Relaxed surfaces of BZn4Ni12 (Im-3m)

Miller indices refer to the conventional cell with roughly a = 7.2 Å. A slab's termination, or an adsorbate's site, needn't be the most stable one. Unless it was free, the lattice is the bulk crystal's, which may come from another functional.

A (111) slab (5 B, 60 Ni and 20 Zn atoms, net moment 21.3 μB), relaxed in r2SCAN with the first 50 atoms held:
85
Lattice="10.1326 0 0 5.0663 8.7751 0 0 0 23.3525" pbc="T T F"
Zn 0 0 5.744
Zn 5.066 0.002 5.744
Zn 2.535 4.386 5.744
Zn 7.597 4.386 5.744
Ni 10.133 4.229 5.799
Ni 8.728 6.661 5.799
Ni 11.537 6.661 5.799
Ni 2.528 0.037 5.889
Ni 7.604 0.037 5.889
Ni 1.297 2.171 5.889
Ni 3.804 2.196 5.912
Ni 6.329 2.196 5.912
Ni 8.836 2.171 5.889
Ni 5.066 4.383 5.912
Ni 3.835 6.567 5.889
Ni 6.298 6.567 5.889
B 10.133 5.85 6.756
Ni 1.346 0.777 7.826
Ni 8.787 0.777 7.826
Ni 5.066 7.221 7.826
Ni 3.82 0.728 7.864
Ni 6.313 0.728 7.864
Ni 2.541 2.944 7.864
Zn 5.066 2.925 7.919
Ni 7.592 2.944 7.864
Zn 10.133 2.926 7.908
Ni 3.787 5.103 7.864
Ni 6.345 5.103 7.864
Ni 8.8 5.081 7.928
Ni 11.465 5.081 7.928
Zn 7.6 7.312 7.908
Zn 12.665 7.312 7.908
Ni 10.133 7.388 7.928
B 0 0 8.908
Ni 5.066 1.371 9.877
Zn 2.533 1.463 9.942
Zn 7.599 1.463 9.942
Ni 3.72 3.702 9.877
Ni 6.413 3.702 9.877
Ni 8.866 3.656 9.942
Ni 11.399 3.656 9.942
Zn 5.066 5.85 9.942
Ni 7.599 5.85 9.942
Zn 10.133 5.85 9.942
Ni 12.666 5.85 9.942
Ni 8.866 8.044 9.942
Ni 11.399 8.044 9.942
Ni 10.133 1.555 10.007
Ni 6.413 7.998 10.007
Ni 13.853 7.998 10.007
B 5.066 2.925 10.959
Zn 0 0 12.007
Ni 8.883 2.202 12.013
Ni 11.382 2.202 12.013
Ni 10.133 4.311 11.957
Zn 7.605 4.39 11.971
Zn 12.661 4.39 11.971
Ni 6.349 6.592 12.013
Ni 8.8 6.62 11.957
Ni 11.465 6.62 11.957
Ni 13.917 6.592 12.013
Ni 7.598 8.756 12.013
Zn 10.133 8.769 11.971
Ni 12.667 8.756 12.013
Ni 3.725 2.151 12.058
Ni 6.408 2.151 12.058
Ni 5.066 4.474 12.058
B 10.133 5.85 13.123
Ni 1.335 0.771 14.023
Ni 3.802 0.768 13.998
Ni 6.33 0.768 13.998
Ni 8.797 0.771 14.023
Ni 2.566 2.909 13.998
Ni 7.566 2.909 13.998
Ni 3.83 5.098 13.998
Ni 6.302 5.098 13.998
Ni 5.066 7.233 14.023
Zn 10.133 2.919 14.138
Ni 8.73 5.04 14.078
Ni 11.535 5.04 14.078
Zn 7.594 7.316 14.138
Zn 12.671 7.316 14.138
Ni 10.133 7.469 14.078
Zn 5.066 2.925 14.169
B 0 0 15.03

A (111) slab (5 B, 60 Ni and 20 Zn atoms, net moment 21.2 μB), relaxed in r2SCAN with the first 35 atoms held:
85
Lattice="10.1326 0 0 5.0663 8.7751 0 0 0 23.3525" pbc="T T F"
B 0 0 5.821
Zn 5.066 2.925 6.671
Zn 10.133 2.916 6.723
Zn 7.592 7.317 6.723
Zn 12.673 7.317 6.723
Ni 1.336 0.771 6.825
Ni 3.802 0.765 6.836
Ni 6.331 0.765 6.836
Ni 8.797 0.771 6.825
Ni 2.563 2.91 6.836
Ni 7.57 2.91 6.836
Ni 8.747 5.05 6.766
Ni 11.519 5.05 6.766
Ni 3.828 5.1 6.836
Ni 6.305 5.1 6.836
Ni 5.066 7.232 6.825
Ni 10.133 7.451 6.766
B 10.133 5.85 7.761
Zn 0 0 8.842
Ni 2.533 0 8.842
Zn 5.066 0 8.842
Ni 7.599 0 8.842
Ni 3.72 2.148 8.777
Ni 6.413 2.148 8.777
Ni 1.267 2.194 8.842
Ni 8.866 2.194 8.842
Zn 2.533 4.388 8.842
Zn 7.599 4.388 8.842
Ni 5.066 4.48 8.777
Ni 3.8 6.581 8.842
Ni 6.333 6.581 8.842
Ni 10.133 4.296 8.908
Ni 8.786 6.627 8.908
Ni 11.479 6.627 8.908
B 5.066 2.925 9.877
Ni 10.133 1.558 10.825
Ni 6.416 7.996 10.825
Ni 13.85 7.996 10.825
Zn 2.536 1.464 10.909
Zn 7.596 1.464 10.909
Ni 8.862 3.661 10.908
Ni 11.403 3.661 10.908
Zn 5.066 5.846 10.909
Ni 7.602 5.844 10.908
Ni 12.663 5.844 10.908
Zn 10.133 5.85 10.908
Ni 8.872 8.045 10.908
Ni 11.393 8.045 10.908
Ni 5.066 1.369 10.969
Ni 3.719 3.703 10.969
Ni 6.414 3.703 10.969
B 0 0 11.903
Zn 5.066 2.925 12.928
Zn 10.133 2.924 12.934
Ni 8.8 5.081 12.923
Ni 11.465 5.081 12.923
Zn 7.599 7.313 12.934
Zn 12.666 7.313 12.934
Ni 10.133 7.388 12.923
Ni 3.819 0.729 12.984
Ni 6.314 0.729 12.984
Ni 1.338 0.773 13.011
Ni 8.794 0.773 13.011
Ni 2.541 2.943 12.984
Ni 7.592 2.943 12.984
Ni 3.788 5.103 12.984
Ni 6.345 5.103 12.984
Ni 5.066 7.23 13.011
B 10.133 5.85 14.096
Ni 3.804 2.196 14.935
Ni 6.329 2.196 14.935
Ni 5.066 4.383 14.935
Ni 2.526 0.038 14.952
Ni 7.606 0.038 14.952
Ni 1.296 2.169 14.952
Ni 8.836 2.169 14.952
Ni 10.133 4.225 15.046
Ni 3.836 6.568 14.952
Ni 6.296 6.568 14.952
Ni 8.725 6.663 15.046
Ni 11.54 6.663 15.046
Zn 0 0 15.096
Zn 5.066 0.003 15.103
Zn 2.536 4.386 15.103
Zn 7.597 4.386 15.103

A (111) slab with H2O added as an adsorbate (5 B, 2 H, 60 Ni, 1 O and 20 Zn atoms, net moment 21.1 μB), relaxed in r2SCAN with the first 50 atoms held:
88
Lattice="10.1326 0 0 5.0663 8.7751 0 0 0 23.3525" pbc="T T F"
Zn 0 0 5.744
Zn 5.066 0.002 5.744
Zn 2.535 4.386 5.744
Zn 7.597 4.386 5.744
Ni 10.133 4.229 5.799
Ni 8.728 6.661 5.799
Ni 11.537 6.661 5.799
Ni 2.528 0.037 5.889
Ni 7.604 0.037 5.889
Ni 1.297 2.171 5.889
Ni 3.804 2.196 5.912
Ni 6.329 2.196 5.912
Ni 8.836 2.171 5.889
Ni 5.066 4.383 5.912
Ni 3.835 6.567 5.889
Ni 6.298 6.567 5.889
B 10.133 5.85 6.756
Ni 1.346 0.777 7.826
Ni 8.787 0.777 7.826
Ni 5.066 7.221 7.826
Ni 3.82 0.728 7.864
Ni 6.313 0.728 7.864
Ni 2.541 2.944 7.864
Zn 5.066 2.925 7.919
Ni 7.592 2.944 7.864
Zn 10.133 2.926 7.908
Ni 3.787 5.103 7.864
Ni 6.345 5.103 7.864
Ni 8.8 5.081 7.928
Ni 11.465 5.081 7.928
Zn 7.6 7.312 7.908
Zn 12.665 7.312 7.908
Ni 10.133 7.388 7.928
B 0 0 8.908
Ni 5.066 1.371 9.877
Zn 2.533 1.463 9.942
Zn 7.599 1.463 9.942
Ni 3.72 3.702 9.877
Ni 6.413 3.702 9.877
Ni 8.866 3.656 9.942
Ni 11.399 3.656 9.942
Zn 5.066 5.85 9.942
Ni 7.599 5.85 9.942
Zn 10.133 5.85 9.942
Ni 12.666 5.85 9.942
Ni 8.866 8.044 9.942
Ni 11.399 8.044 9.942
Ni 10.133 1.555 10.007
Ni 6.413 7.998 10.007
Ni 13.853 7.998 10.007
B 5.067 2.925 10.958
Zn 0.001 0 11.993
Ni 8.883 2.206 12.006
Ni 11.381 2.2 12.016
Ni 10.133 4.315 11.965
Zn 7.603 4.39 11.973
Zn 12.661 4.389 11.973
Ni 6.352 6.59 12.007
Ni 8.803 6.618 11.965
Ni 11.46 6.617 11.963
Ni 13.916 6.591 12.009
Ni 7.595 8.756 12.016
Zn 10.132 8.77 11.973
Ni 12.666 8.756 12.009
Ni 3.723 2.15 12.054
Ni 6.409 2.149 12.054
Ni 5.066 4.475 12.054
B 10.132 5.85 13.142
Ni 1.293 0.747 14.04
Ni 3.782 0.764 13.99
Ni 6.343 0.764 13.991
Ni 8.823 0.758 14.014
Ni 2.553 2.894 13.99
Ni 7.575 2.898 13.991
Ni 3.833 5.112 13.991
Ni 6.297 5.112 13.991
Ni 5.067 7.262 14.015
Zn 10.129 2.913 14.143
Ni 8.722 5.036 14.086
Ni 11.541 5.034 14.087
Zn 7.586 7.316 14.143
Zn 12.673 7.317 14.131
Ni 10.13 7.478 14.087
Zn 5.065 2.924 14.155
B 15.173 8.761 15.172
O 15.004 8.667 16.758
H 9.082 0.312 16.964
H 4.793 7.717 16.966

A (111) slab with H2O added as an adsorbate (5 B, 2 H, 60 Ni, 1 O and 20 Zn atoms, net moment 21 μB), relaxed in r2SCAN with the first 50 atoms held:
88
Lattice="10.1326 0 0 5.0663 8.7751 0 0 0 23.3525" pbc="T T F"
Zn 0 0 5.744
Zn 5.066 0.002 5.744
Zn 2.535 4.386 5.744
Zn 7.597 4.386 5.744
Ni 10.133 4.229 5.799
Ni 8.728 6.661 5.799
Ni 11.537 6.661 5.799
Ni 2.528 0.037 5.889
Ni 7.604 0.037 5.889
Ni 1.297 2.171 5.889
Ni 3.804 2.196 5.912
Ni 6.329 2.196 5.912
Ni 8.836 2.171 5.889
Ni 5.066 4.383 5.912
Ni 3.835 6.567 5.889
Ni 6.298 6.567 5.889
B 10.133 5.85 6.756
Ni 1.346 0.777 7.826
Ni 8.787 0.777 7.826
Ni 5.066 7.221 7.826
Ni 3.82 0.728 7.864
Ni 6.313 0.728 7.864
Ni 2.541 2.944 7.864
Zn 5.066 2.925 7.919
Ni 7.592 2.944 7.864
Zn 10.133 2.926 7.908
Ni 3.787 5.103 7.864
Ni 6.345 5.103 7.864
Ni 8.8 5.081 7.928
Ni 11.465 5.081 7.928
Zn 7.6 7.312 7.908
Zn 12.665 7.312 7.908
Ni 10.133 7.388 7.928
B 0 0 8.908
Ni 5.066 1.371 9.877
Zn 2.533 1.463 9.942
Zn 7.599 1.463 9.942
Ni 3.72 3.702 9.877
Ni 6.413 3.702 9.877
Ni 8.866 3.656 9.942
Ni 11.399 3.656 9.942
Zn 5.066 5.85 9.942
Ni 7.599 5.85 9.942
Zn 10.133 5.85 9.942
Ni 12.666 5.85 9.942
Ni 8.866 8.044 9.942
Ni 11.399 8.044 9.942
Ni 10.133 1.555 10.007
Ni 6.413 7.998 10.007
Ni 13.853 7.998 10.007
B 5.067 2.924 10.955
Ni 3.726 2.147 12.047
Ni 8.885 2.203 12.012
Ni 11.379 2.203 12.012
Ni 10.132 4.319 11.96
Zn 7.604 4.389 11.965
Zn 12.66 4.39 11.966
Ni 6.344 6.586 12.001
Ni 8.812 6.625 11.97
Ni 11.455 6.628 11.975
Ni 13.92 6.587 12.003
Zn 10.133 8.746 11.993
Zn 5.067 8.771 12.006
Ni 7.596 8.758 12.004
Ni 12.67 8.758 12.008
Ni 6.405 2.143 12.053
Ni 5.066 4.471 12.052
B 10.132 5.856 13.14
Ni 1.337 0.764 14.023
Ni 3.798 0.764 13.974
Ni 6.332 0.766 13.988
Ni 8.799 0.766 14.018
Ni 2.568 2.896 13.989
Ni 7.565 2.898 13.99
Ni 3.827 5.085 13.99
Ni 6.306 5.084 13.991
Ni 5.066 7.216 14.025
Zn 10.133 2.909 14.141
Ni 8.728 5.017 14.073
Ni 11.535 5.016 14.074
Zn 7.571 7.3 14.089
Zn 12.696 7.301 14.104
Zn 5.064 2.918 14.157
Ni 10.135 7.41 14.229
B 5.066 8.766 15.022
O 10.142 7.57 16.313
H 9.884 6.674 16.57
H 9.41 8.141 16.585

A (111) slab with H2O added as an adsorbate (5 B, 2 H, 60 Ni, 1 O and 20 Zn atoms, net moment 20.9 μB), relaxed in r2SCAN with the first 35 atoms held:
88
Lattice="10.1326 0 0 5.0663 8.7751 0 0 0 23.3525" pbc="T T F"
B 0 0 5.821
Zn 5.066 2.925 6.671
Zn 10.133 2.916 6.723
Zn 7.592 7.317 6.723
Zn 12.673 7.317 6.723
Ni 1.336 0.771 6.825
Ni 3.802 0.765 6.836
Ni 6.331 0.765 6.836
Ni 8.797 0.771 6.825
Ni 2.563 2.91 6.836
Ni 7.57 2.91 6.836
Ni 8.747 5.05 6.766
Ni 11.519 5.05 6.766
Ni 3.828 5.1 6.836
Ni 6.305 5.1 6.836
Ni 5.066 7.232 6.825
Ni 10.133 7.451 6.766
B 10.133 5.85 7.761
Zn 0 0 8.842
Ni 2.533 0 8.842
Zn 5.066 0 8.842
Ni 7.599 0 8.842
Ni 3.72 2.148 8.777
Ni 6.413 2.148 8.777
Ni 1.267 2.194 8.842
Ni 8.866 2.194 8.842
Zn 2.533 4.388 8.842
Zn 7.599 4.388 8.842
Ni 5.066 4.48 8.777
Ni 3.8 6.581 8.842
Ni 6.333 6.581 8.842
Ni 10.133 4.296 8.908
Ni 8.786 6.627 8.908
Ni 11.479 6.627 8.908
B 5.066 2.925 9.877
Ni 10.133 1.56 10.821
Ni 6.418 7.994 10.821
Ni 13.842 7.991 10.828
Zn 2.536 1.464 10.902
Zn 7.595 1.466 10.905
Ni 8.862 3.664 10.907
Ni 11.404 3.669 10.912
Zn 5.067 5.845 10.907
Ni 7.604 5.842 10.907
Ni 12.662 5.844 10.913
Zn 10.135 5.851 10.912
Ni 8.878 8.041 10.911
Ni 11.393 8.044 10.911
Ni 5.066 1.368 10.963
Ni 3.718 3.703 10.965
Ni 6.414 3.703 10.967
B 5.065 8.773 11.892
Zn 5.065 2.924 12.921
Zn 10.132 2.924 12.927
Ni 8.807 5.085 12.927
Ni 11.467 5.094 12.945
Zn 7.597 7.312 12.927
Ni 10.145 7.382 12.941
Ni 3.811 0.726 12.968
Ni 6.314 0.732 12.975
Ni 1.335 0.77 12.997
Ni 8.793 0.769 12.995
Ni 2.536 2.937 12.971
Ni 7.594 2.946 12.981
Ni 3.792 5.102 12.981
Ni 6.348 5.104 12.981
Ni 5.059 7.23 13.001
Zn 12.65 7.302 12.961
B 10.133 5.851 14.115
Ni 2.519 0.035 14.943
Ni 7.597 0.048 14.933
Ni 1.289 2.164 14.942
Ni 3.798 2.192 14.925
Ni 6.325 2.196 14.931
Ni 8.827 2.164 14.942
Ni 5.068 4.378 14.932
Ni 3.842 6.562 14.946
Ni 6.288 6.565 14.944
Ni 10.122 4.211 15.04
Ni 8.707 6.66 15.04
Zn 5.045 0.021 15.062
Zn 10.126 0 15.08
Zn 2.54 4.356 15.071
Zn 7.594 4.384 15.106
Ni 11.497 6.631 15.185
O 11.641 6.702 17.271
H 10.774 6.372 17.544
H 11.661 7.631 17.536

A (111) slab with NH3 added as an adsorbate (5 B, 3 H, 1 N, 60 Ni and 20 Zn atoms, net moment 21.1 μB), relaxed in r2SCAN with the first 50 atoms held:
89
Lattice="10.1326 0 0 5.0663 8.7751 0 0 0 23.3525" pbc="T T F"
Zn 0 0 5.744
Zn 5.066 0.002 5.744
Zn 2.535 4.386 5.744
Zn 7.597 4.386 5.744
Ni 10.133 4.229 5.799
Ni 8.728 6.661 5.799
Ni 11.537 6.661 5.799
Ni 2.528 0.037 5.889
Ni 7.604 0.037 5.889
Ni 1.297 2.171 5.889
Ni 3.804 2.196 5.912
Ni 6.329 2.196 5.912
Ni 8.836 2.171 5.889
Ni 5.066 4.383 5.912
Ni 3.835 6.567 5.889
Ni 6.298 6.567 5.889
B 10.133 5.85 6.756
Ni 1.346 0.777 7.826
Ni 8.787 0.777 7.826
Ni 5.066 7.221 7.826
Ni 3.82 0.728 7.864
Ni 6.313 0.728 7.864
Ni 2.541 2.944 7.864
Zn 5.066 2.925 7.919
Ni 7.592 2.944 7.864
Zn 10.133 2.926 7.908
Ni 3.787 5.103 7.864
Ni 6.345 5.103 7.864
Ni 8.8 5.081 7.928
Ni 11.465 5.081 7.928
Zn 7.6 7.312 7.908
Zn 12.665 7.312 7.908
Ni 10.133 7.388 7.928
B 0 0 8.908
Ni 5.066 1.371 9.877
Zn 2.533 1.463 9.942
Zn 7.599 1.463 9.942
Ni 3.72 3.702 9.877
Ni 6.413 3.702 9.877
Ni 8.866 3.656 9.942
Ni 11.399 3.656 9.942
Zn 5.066 5.85 9.942
Ni 7.599 5.85 9.942
Zn 10.133 5.85 9.942
Ni 12.666 5.85 9.942
Ni 8.866 8.044 9.942
Ni 11.399 8.044 9.942
Ni 10.133 1.555 10.007
Ni 6.413 7.998 10.007
Ni 13.853 7.998 10.007
B 5.066 2.925 10.959
Zn 0 0 11.989
Ni 8.883 2.204 12.01
Ni 11.382 2.204 12.01
Ni 10.133 4.317 11.966
Zn 7.604 4.39 11.973
Zn 12.662 4.39 11.973
Ni 6.351 6.591 12.01
Ni 8.805 6.617 11.966
Ni 11.461 6.617 11.966
Ni 13.915 6.591 12.01
Ni 7.6 8.755 12.01
Zn 10.133 8.77 11.973
Ni 12.666 8.755 12.01
Ni 3.723 2.15 12.054
Ni 6.409 2.15 12.054
Ni 5.066 4.476 12.054
B 10.133 5.85 13.146
Ni 1.299 0.75 14.019
Ni 3.784 0.764 13.99
Ni 6.349 0.764 13.99
Ni 8.833 0.75 14.019
Ni 2.553 2.895 13.99
Ni 7.58 2.895 13.99
Ni 3.836 5.117 13.99
Ni 6.297 5.117 13.99
Ni 5.066 7.275 14.019
Zn 10.133 2.914 14.14
Ni 8.722 5.035 14.089
Ni 11.544 5.035 14.089
Zn 7.589 7.318 14.14
Zn 12.676 7.318 14.14
Ni 10.133 7.479 14.089
Zn 5.066 2.925 14.154
B 0 0 15.199
N 0 0 16.79
H 0.831 0.477 17.138
H 9.304 0.481 17.138
H 5.064 7.817 17.138
